Relaxed point defects in MnFe8 (I4/mmm)

Each is one defect in a periodic cell, named by the atoms that it adds and removes. Nearby atoms may have rearranged, and its site needn't be the most stable one. Unless it was free, the lattice is the bulk crystal's, which may come from another functional.

One Mn vacancy (Fe128Mn15, net moment 3.3 μB), relaxed in r2SCAN:
143
Lattice="-5.7572 -5.7572 0 -11.5143 0 0 -23.0287 0 -25.8157" pbc="T T T"
Mn -34.543 -2.918 -25.783
Mn -31.664 -2.879 -25.807
Mn -25.907 -2.879 -25.807
Mn -28.786 -2.839 -25.783
Mn -31.625 0 -25.783
Mn -28.786 0 -25.804
Mn -25.947 0 -25.783
Fe -30.159 -4.384 -24.374
Fe -27.413 -4.384 -24.374
Fe -33.17 -1.373 -24.374
Fe -24.402 -1.373 -24.374
Fe -35.986 -4.315 -24.322
Fe -33.1 -4.315 -24.322
Fe -30.228 -1.443 -24.322
Fe -27.343 -1.443 -24.322
Fe -34.543 -2.868 -22.93
Fe -31.664 -2.879 -22.946
Fe -28.786 -2.889 -22.93
Fe -25.907 -2.879 -22.946
Fe -31.675 0 -22.93
Fe -28.786 0 -22.926
Fe -25.896 0 -22.93
Fe -23.029 0 -22.9
Fe -33.1 -4.314 -21.516
Fe -30.232 -4.311 -21.512
Fe -27.339 -4.311 -21.512
Fe -24.471 -4.314 -21.516
Fe -30.229 -1.443 -21.516
Fe -27.343 -1.443 -21.516
Fe -24.475 -1.447 -21.512
Fe -21.582 -1.447 -21.512
Fe -31.664 -2.879 -20.083
Fe -28.786 -2.877 -20.084
Fe -25.907 -2.879 -20.083
Fe -23.029 -2.88 -20.084
Fe -28.786 0 -20.087
Fe -25.908 0 -20.084
Fe -23.029 0 -20.089
Fe -20.149 0 -20.084
Fe -30.226 -4.317 -18.67
Fe -27.346 -4.317 -18.67
Fe -24.468 -4.318 -18.671
Fe -21.59 -4.318 -18.671
Fe -27.347 -1.439 -18.671
Fe -24.468 -1.44 -18.67
Fe -21.589 -1.44 -18.67
Fe -18.711 -1.439 -18.671
Fe -28.786 -2.879 -17.251
Fe -23.029 -2.878 -17.251
Fe -25.907 0 -17.251
Fe -20.151 0 -17.251
Fe -17.271 0 -17.25
Fe -25.907 -2.879 -17.249
Fe -20.15 -2.879 -17.249
Fe -23.029 0 -17.249
Fe -27.347 -4.318 -15.818
Fe -24.468 -4.318 -15.818
Fe -21.59 -4.318 -15.818
Fe -18.711 -4.318 -15.818
Fe -24.468 -1.439 -15.818
Fe -21.589 -1.439 -15.818
Fe -18.711 -1.439 -15.818
Fe -15.832 -1.439 -15.818
Fe -25.907 -2.879 -14.423
Fe -23.029 -2.878 -14.423
Fe -20.15 -2.879 -14.423
Fe -17.271 -2.879 -14.423
Fe -23.029 0 -14.423
Fe -20.151 0 -14.423
Fe -17.271 0 -14.424
Fe -14.392 0 -14.423
Mn -24.467 -4.318 -12.893
Mn -21.59 -4.318 -12.893
Mn -18.711 -4.318 -12.892
Mn -15.832 -4.318 -12.892
Mn -21.59 -1.439 -12.892
Mn -18.71 -1.439 -12.893
Mn -15.833 -1.439 -12.893
Mn -12.953 -1.439 -12.892
Fe -23.029 -2.879 -11.408
Fe -20.15 -2.879 -11.409
Fe -17.271 -2.878 -11.408
Fe -14.393 -2.879 -11.409
Fe -20.15 0 -11.408
Fe -17.271 0 -11.405
Fe -14.393 0 -11.408
Fe -11.514 0 -11.409
Fe -24.468 -4.318 -9.996
Fe -21.589 -4.318 -9.996
Fe -18.711 -4.318 -9.998
Fe -15.832 -4.318 -9.998
Fe -21.589 -1.439 -9.998
Fe -18.711 -1.44 -9.996
Fe -15.832 -1.44 -9.996
Fe -12.954 -1.439 -9.998
Fe -20.15 -2.879 -8.579
Fe -17.271 -2.878 -8.581
Fe -14.393 -2.879 -8.579
Fe -11.514 -2.879 -8.581
Fe -17.271 0 -8.576
Fe -14.393 0 -8.581
Fe -11.514 0 -8.58
Fe -8.635 0 -8.581
Fe -18.712 -4.317 -7.154
Fe -15.831 -4.317 -7.154
Fe -12.955 -1.441 -7.154
Fe -10.074 -1.441 -7.154
Fe -21.588 -4.317 -7.146
Fe -12.955 -4.317 -7.146
Fe -18.712 -1.44 -7.146
Fe -15.831 -1.44 -7.146
Fe -17.271 -2.877 -5.734
Fe -14.393 -2.879 -5.733
Fe -11.514 -2.88 -5.734
Fe -8.636 -2.879 -5.733
Fe -14.394 0 -5.734
Fe -11.514 0 -5.745
Fe -8.635 0 -5.734
Fe -5.757 0 -5.73
Fe -18.72 -4.308 -4.322
Fe -15.823 -4.308 -4.322
Fe -12.956 -4.316 -4.308
Fe -10.073 -4.316 -4.308
Fe -15.83 -1.441 -4.308
Fe -12.963 -1.449 -4.322
Fe -10.066 -1.449 -4.322
Fe -7.198 -1.441 -4.308
Fe -11.514 0 -2.988
Fe -14.393 -2.879 -2.866
Fe -11.514 -2.859 -2.863
Fe -8.636 -2.879 -2.866
Fe -5.757 -2.898 -2.863
Fe -8.655 0 -2.863
Fe -5.757 0 -2.88
Fe -2.859 0 -2.863
Fe -12.958 -4.313 -1.503
Fe -10.07 -4.313 -1.503
Fe -7.201 -1.444 -1.503
Fe -4.313 -1.444 -1.503
Fe -15.919 -4.405 -1.441
Fe -7.109 -4.405 -1.441
Fe -12.866 -1.352 -1.441
Fe -10.162 -1.352 -1.441

One Fe vacancy (Fe127Mn16, net moment 3.7 μB), relaxed in r2SCAN:
143
Lattice="-5.7572 -5.7572 0 -11.5143 0 0 -23.0287 0 -25.8157" pbc="T T T"
Mn -34.543 -2.879 -25.802
Mn -31.664 -2.879 -25.8
Mn -28.786 -2.878 -25.802
Mn -25.907 -2.879 -25.8
Mn -31.664 0 -25.802
Mn -28.786 0 -25.803
Mn -25.907 0 -25.802
Mn -23.029 0 -25.801
Fe -35.982 -4.318 -24.321
Fe -33.104 -4.318 -24.321
Fe -30.225 -4.318 -24.32
Fe -27.347 -4.318 -24.32
Fe -33.104 -1.439 -24.32
Fe -30.225 -1.439 -24.321
Fe -27.347 -1.439 -24.321
Fe -24.467 -1.439 -24.32
Fe -34.543 -2.879 -22.912
Fe -31.664 -2.879 -22.912
Fe -28.786 -2.879 -22.912
Fe -25.907 -2.879 -22.912
Fe -31.664 0 -22.912
Fe -28.786 0 -22.912
Fe -25.907 0 -22.912
Fe -23.029 0 -22.912
Fe -33.104 -4.318 -21.496
Fe -30.225 -4.318 -21.496
Fe -27.346 -4.318 -21.496
Fe -24.468 -4.318 -21.496
Fe -30.225 -1.439 -21.496
Fe -27.347 -1.439 -21.496
Fe -24.468 -1.439 -21.496
Fe -21.589 -1.439 -21.496
Fe -31.664 -2.879 -20.069
Fe -28.786 -2.878 -20.069
Fe -25.907 -2.879 -20.069
Fe -23.029 -2.879 -20.069
Fe -28.786 0 -20.068
Fe -25.908 0 -20.069
Fe -23.029 0 -20.068
Fe -20.149 0 -20.069
Fe -30.226 -4.317 -18.658
Fe -27.346 -4.317 -18.658
Fe -24.468 -4.318 -18.655
Fe -21.589 -4.318 -18.655
Fe -27.347 -1.439 -18.655
Fe -24.469 -1.44 -18.658
Fe -21.589 -1.44 -18.658
Fe -18.711 -1.439 -18.655
Fe -28.786 -2.875 -17.237
Fe -25.907 -2.879 -17.237
Fe -23.029 -2.882 -17.237
Fe -20.15 -2.879 -17.237
Fe -25.911 0 -17.237
Fe -23.029 0 -17.238
Fe -20.146 0 -17.237
Fe -17.271 0 -17.236
Fe -27.338 -4.31 -15.819
Fe -24.469 -4.317 -15.801
Fe -21.589 -4.317 -15.801
Fe -18.719 -4.31 -15.819
Fe -24.476 -1.447 -15.819
Fe -21.581 -1.447 -15.819
Fe -18.712 -1.44 -15.801
Fe -15.831 -1.44 -15.801
Fe -23.029 0 -14.477
Fe -25.907 -2.879 -14.396
Fe -23.029 -2.863 -14.413
Fe -20.15 -2.879 -14.396
Fe -17.271 -2.894 -14.413
Fe -20.166 0 -14.413
Fe -17.271 0 -14.417
Fe -14.377 0 -14.413
Mn -24.47 -4.316 -12.893
Mn -21.588 -4.316 -12.893
Mn -18.713 -1.441 -12.893
Mn -15.83 -1.441 -12.893
Mn -18.662 -4.366 -12.845
Mn -15.881 -4.366 -12.845
Mn -21.638 -1.391 -12.845
Mn -12.905 -1.391 -12.845
Fe -23.029 -2.914 -11.416
Fe -20.15 -2.879 -11.386
Fe -14.393 -2.879 -11.386
Fe -17.271 -2.843 -11.416
Fe -20.114 0 -11.416
Fe -17.271 0 -11.419
Fe -14.429 0 -11.416
Fe -18.664 -4.364 -10.048
Fe -15.879 -4.364 -10.048
Fe -24.469 -4.316 -10.004
Fe -21.588 -4.316 -10.004
Fe -21.636 -1.393 -10.048
Fe -18.712 -1.441 -10.004
Fe -15.831 -1.441 -10.004
Fe -12.907 -1.393 -10.048
Fe -20.15 -2.879 -8.591
Fe -17.271 -2.895 -8.605
Fe -14.393 -2.879 -8.591
Fe -11.514 -2.862 -8.605
Fe -17.271 0 -8.594
Fe -14.376 0 -8.605
Fe -11.514 0 -8.565
Fe -8.653 0 -8.605
Fe -21.59 -4.318 -7.17
Fe -18.717 -4.312 -7.169
Fe -15.826 -4.312 -7.169
Fe -12.953 -4.318 -7.17
Fe -18.71 -1.439 -7.17
Fe -15.833 -1.439 -7.17
Fe -12.96 -1.446 -7.169
Fe -10.069 -1.446 -7.169
Fe -17.271 -2.88 -5.757
Fe -14.393 -2.879 -5.757
Fe -11.514 -2.877 -5.757
Fe -8.636 -2.879 -5.757
Fe -14.391 0 -5.757
Fe -11.514 0 -5.751
Fe -8.637 0 -5.757
Fe -5.757 0 -5.756
Fe -18.711 -4.318 -4.334
Fe -15.832 -4.318 -4.334
Fe -12.954 -4.318 -4.338
Fe -10.075 -4.318 -4.338
Fe -15.832 -1.44 -4.338
Fe -12.954 -1.439 -4.334
Fe -10.075 -1.439 -4.334
Fe -7.197 -1.44 -4.338
Fe -14.393 -2.879 -2.908
Fe -11.514 -2.878 -2.906
Fe -8.636 -2.879 -2.908
Fe -5.757 -2.879 -2.906
Fe -11.514 0 -2.907
Fe -8.636 0 -2.906
Fe -5.757 0 -2.909
Fe -2.878 0 -2.906
Fe -15.833 -4.318 -1.514
Fe -12.954 -4.317 -1.515
Fe -10.074 -4.317 -1.515
Fe -7.196 -4.318 -1.514
Fe -12.953 -1.439 -1.514
Fe -10.075 -1.439 -1.514
Fe -7.197 -1.44 -1.515
Fe -4.317 -1.44 -1.515
